Relaxed crystal structures

TcFe5Al4 (P4/mmm), relaxed in r2SCAN:
{"group": "P4/mmm", "cell": {"a": 3.029, "c": 13.871}, "sites": [["Tc", "1a", 0, 0, 0], ["Fe", "1d", 0.5, 0.5, 0.5], ["Fe", "2h", 0.5, 0.5, 0.1015], ["Fe", "2h", 0.5, 0.5, 0.3044], ["Al", "2g", 0, 0, 0.2032], ["Al", "2g", 0, 0, 0.4011]]}

MnRu5Al4 (P4/mmm), relaxed in r2SCAN:
{"group": "P4/mmm", "cell": {"a": 2.98, "c": 14.93}, "sites": [["Mn", "1a", 0, 0, 0], ["Ru", "1d", 0.5, 0.5, 0.5], ["Ru", "2h", 0.5, 0.5, 0.0988], ["Ru", "2h", 0.5, 0.5, 0.2994], ["Al", "2g", 0, 0, 0.2025], ["Al", "2g", 0, 0, 0.4002]]}

TcFe5Ga4 (Pmmm), relaxed in r2SCAN:
{"group": "Pmmm", "cell": {"a": 2.916, "b": 3.369, "c": 13.299}, "sites": [["Tc", "1a", 0, 0, 0], ["Fe", "1h", 0.5, 0.5, 0.5], ["Fe", "2t", 0.5, 0.5, 0.1026], ["Fe", "2t", 0.5, 0.5, 0.305], ["Ga", "2q", 0, 0, 0.1994], ["Ga", "2q", 0, 0, 0.3998]]}

MnRu5Ga4 (P4/mmm), relaxed in r2SCAN:
{"group": "P4/mmm", "cell": {"a": 2.998, "c": 14.951}, "sites": [["Mn", "1a", 0, 0, 0], ["Ru", "1d", 0.5, 0.5, 0.5], ["Ru", "2h", 0.5, 0.5, 0.0986], ["Ru", "2h", 0.5, 0.5, 0.2983], ["Ga", "2g", 0, 0, 0.2004], ["Ga", "2g", 0, 0, 0.3997]]}
